Relaxed structures: Fm-3m Ag(111) on I-42d ZnSnSb2(110)

16 cells of Ag(111) on 2 of ZnSnSb2(110), with [2-31] along [1-11]; the film is strained by +1.3% and −4.1% in the plane and +1.3% along its normal. The learned potential PET-MAD placed the film on the substrate, for up to three pairs of terminations. DFT then relaxed up to 6 Å on each side of the interface, with the rest of the substrate held and the rest of the film rigid, and the same atoms of each slab alone.

The interface (Ag80Sb40Sn20Zn20), relaxed in r2SCAN+rVV10:
160
Lattice="7.7172 0 0 2.5271 14.5356 0 0 0 46.08" pbc="T T F"
Sb 3.665 2.76 7.008
Sb 6.256 6.548 6.967
Sb 8.787 10.028 7.008
Sb 3.661 13.816 6.967
Zn 3.426 0.208 7.769
Sn 6.096 3.931 7.762
Zn 8.548 7.476 7.769
Sn 3.501 11.199 7.762
Zn 5.207 7.201 9.315
Zn 2.612 14.468 9.315
Sb 2.646 6.464 9.354
Sb 7.768 13.732 9.354
Sn 2.552 3.642 9.451
Sn 7.674 10.909 9.451
Sb 7.66 2.574 9.614
Sb 5.064 9.842 9.614
Sb 6.335 6.269 11.545
Sb 3.74 13.537 11.545
Sn 3.859 0 11.682
Zn 6.42 3.634 11.682
Sn 1.264 7.268 11.682
Zn 3.825 10.902 11.682
Sb 3.919 2.823 11.801
Sb 9.041 10.09 11.801
Sb 7.777 2.823 13.786
Sb 5.182 10.09 13.786
Sn 0 0 13.905
Zn 2.561 3.634 13.905
Sn 5.122 7.268 13.905
Zn 7.683 10.902 13.905
Sb 2.484 6.262 14.024
Sb 7.606 13.53 14.024
Sb 3.782 2.628 16.009
Sb 8.904 9.896 16.009
Zn 3.859 0 16.128
Sn 6.42 3.634 16.128
Zn 1.264 7.268 16.128
Sn 3.825 10.902 16.128
Sb 6.48 6.457 16.247
Sb 3.885 13.724 16.247
Sb 2.621 6.457 18.232
Sb 7.743 13.724 18.232
Zn 0 0 18.351
Sn 2.561 3.634 18.351
Zn 5.122 7.268 18.351
Sn 7.683 10.902 18.351
Sb 7.64 2.628 18.47
Sb 5.045 9.896 18.47
Sb 6.343 6.262 20.454
Sb 3.748 13.53 20.454
Sn 3.859 0 20.573
Zn 6.42 3.634 20.573
Sn 1.264 7.268 20.573
Zn 3.825 10.902 20.573
Sb 3.919 2.823 20.692
Sb 9.041 10.09 20.692
Sb 7.797 2.812 22.646
Sb 5.183 10.033 22.638
Zn 2.545 3.692 22.739
Zn 7.651 10.892 22.759
Sn 10.207 14.53 22.79
Sb 2.482 6.296 22.94
Sn 5.16 7.215 22.851
Sb 7.568 13.509 22.905
Sb 3.842 2.672 24.769
Zn 3.721 0.082 24.863
Sb 8.844 9.904 24.861
Sn 3.753 10.884 24.898
Sn 6.497 3.565 25.022
Zn 1.289 7.305 25.05
Sb 3.804 13.684 25.148
Sb 6.549 6.389 25.212
Sb 7.354 13.879 27.124
Sb 7.926 2.403 27.206
Sn 2.87 3.576 27.24
Sb 2.582 6.45 27.208
Sb 5.051 9.886 27.2
Sn 7.707 11.02 27.22
Zn 9.99 14.211 27.215
Zn 5.215 7.164 27.327
Ag 6.744 5.933 29.435
Ag 3.16 12.326 29.357
Ag 5.404 14.094 29.387
Ag 5.082 1.357 29.501
Ag 9.043 7.715 29.48
Ag 4.544 4.079 29.552
Ag 1.722 5.012 29.648
Ag 6.359 8.613 29.602
Ag 3.581 9.596 29.601
Ag 5.857 11.382 29.634
Ag 0.166 0.472 29.677
Ag 2.366 2.272 29.697
Ag 7.227 3.23 29.68
Ag 4.072 6.824 29.676
Ag 8.634 10.425 29.683
Ag 8.193 13.171 29.708
Ag 4.698 12.581 31.915
Ag 6.928 14.384 31.944
Ag 1.709 0.759 31.995
Ag 6.631 1.649 31.982
Ag 3.95 2.575 31.987
Ag 1.168 3.482 32.005
Ag 6.133 4.404 31.96
Ag 3.401 5.298 31.996
Ag 8.375 6.202 31.962
Ag 5.66 7.119 31.973
Ag 2.907 8.039 31.954
Ag 7.918 8.914 31.973
Ag 5.185 9.846 31.991
Ag 2.471 10.762 31.98
Ag 7.421 11.657 32.008
Ag 9.705 13.462 32.007
Ag 6.002 0.125 34.351
Ag 3.266 1.034 34.351
Ag 0.53 1.942 34.351
Ag 5.511 2.851 34.351
Ag 2.775 3.759 34.351
Ag 7.756 4.668 34.351
Ag 5.02 5.576 34.351
Ag 2.284 6.485 34.351
Ag 7.266 7.393 34.351
Ag 4.53 8.302 34.351
Ag 1.794 9.21 34.351
Ag 6.775 10.118 34.351
Ag 4.039 11.027 34.351
Ag 9.02 11.935 34.351
Ag 6.284 12.844 34.351
Ag 3.548 13.752 34.351
Ag 7.611 0.419 36.722
Ag 4.875 1.328 36.722
Ag 2.139 2.236 36.722
Ag 7.12 3.145 36.722
Ag 4.384 4.053 36.722
Ag 1.648 4.962 36.722
Ag 6.63 5.87 36.722
Ag 3.894 6.779 36.722
Ag 8.875 7.687 36.722
Ag 6.139 8.595 36.722
Ag 3.403 9.504 36.722
Ag 8.384 10.412 36.722
Ag 5.648 11.321 36.722
Ag 2.912 12.229 36.722
Ag 7.893 13.138 36.722
Ag 5.157 14.046 36.722
Ag 1.504 0.715 39.119
Ag 6.486 1.624 39.119
Ag 3.75 2.532 39.119
Ag 1.014 3.441 39.119
Ag 5.995 4.349 39.119
Ag 3.259 5.258 39.119
Ag 8.24 6.166 39.119
Ag 5.504 7.074 39.119
Ag 2.768 7.983 39.119
Ag 7.749 8.891 39.119
Ag 5.013 9.8 39.119
Ag 2.277 10.708 39.119
Ag 7.258 11.617 39.119
Ag 4.522 12.525 39.119
Ag 9.504 13.434 39.119
Ag 6.768 14.342 39.119

The strained slab of Fm-3m Ag(111) alone (Ag80), relaxed in r2SCAN+rVV10:
80
Lattice="7.7172 0 0 2.5271 14.5356 0 0 0 23.04" pbc="T T F"
Ag 7.775 0.469 6.752
Ag 5.04 1.376 6.752
Ag 2.304 2.285 6.753
Ag 7.285 3.194 6.753
Ag 4.55 4.102 6.753
Ag 1.814 5.011 6.753
Ag 6.795 5.919 6.752
Ag 4.058 6.828 6.754
Ag 9.04 7.736 6.753
Ag 6.305 8.644 6.753
Ag 3.568 9.554 6.753
Ag 8.548 10.463 6.752
Ag 5.812 11.37 6.754
Ag 3.076 12.279 6.753
Ag 8.057 13.187 6.753
Ag 5.321 14.095 6.753
Ag 1.67 0.762 9.147
Ag 6.651 1.669 9.146
Ag 3.915 2.579 9.147
Ag 1.179 3.487 9.148
Ag 6.162 4.395 9.148
Ag 3.425 5.304 9.147
Ag 8.406 6.212 9.147
Ag 5.67 7.12 9.148
Ag 2.934 8.03 9.147
Ag 7.915 8.937 9.145
Ag 5.179 9.846 9.147
Ag 2.443 10.755 9.146
Ag 7.425 11.662 9.147
Ag 4.689 12.571 9.147
Ag 9.67 13.48 9.148
Ag 6.933 14.389 9.146
Ag 6.009 0.151 11.52
Ag 3.273 1.06 11.52
Ag 0.537 1.968 11.52
Ag 5.518 2.877 11.52
Ag 2.782 3.785 11.52
Ag 7.763 4.694 11.52
Ag 5.027 5.602 11.52
Ag 2.291 6.511 11.52
Ag 7.272 7.419 11.52
Ag 4.536 8.328 11.52
Ag 1.8 9.236 11.52
Ag 6.781 10.145 11.52
Ag 4.045 11.053 11.52
Ag 9.027 11.961 11.52
Ag 6.291 12.87 11.52
Ag 3.554 13.778 11.52
Ag 7.618 0.445 13.891
Ag 4.882 1.354 13.891
Ag 2.146 2.262 13.891
Ag 7.127 3.171 13.891
Ag 4.391 4.079 13.891
Ag 1.655 4.988 13.891
Ag 6.636 5.896 13.891
Ag 3.9 6.805 13.891
Ag 8.881 7.713 13.891
Ag 6.145 8.621 13.891
Ag 3.409 9.53 13.891
Ag 8.391 10.438 13.891
Ag 5.655 11.347 13.891
Ag 2.919 12.255 13.891
Ag 7.9 13.164 13.891
Ag 5.164 14.072 13.891
Ag 1.511 0.741 16.288
Ag 6.492 1.65 16.288
Ag 3.756 2.558 16.288
Ag 1.02 3.467 16.288
Ag 6.002 4.375 16.288
Ag 3.266 5.284 16.288
Ag 8.247 6.192 16.288
Ag 5.511 7.101 16.288
Ag 2.775 8.009 16.288
Ag 7.756 8.918 16.288
Ag 5.02 9.826 16.288
Ag 2.284 10.734 16.288
Ag 7.265 11.643 16.288
Ag 4.529 12.551 16.288
Ag 9.51 13.46 16.288
Ag 6.774 14.368 16.288
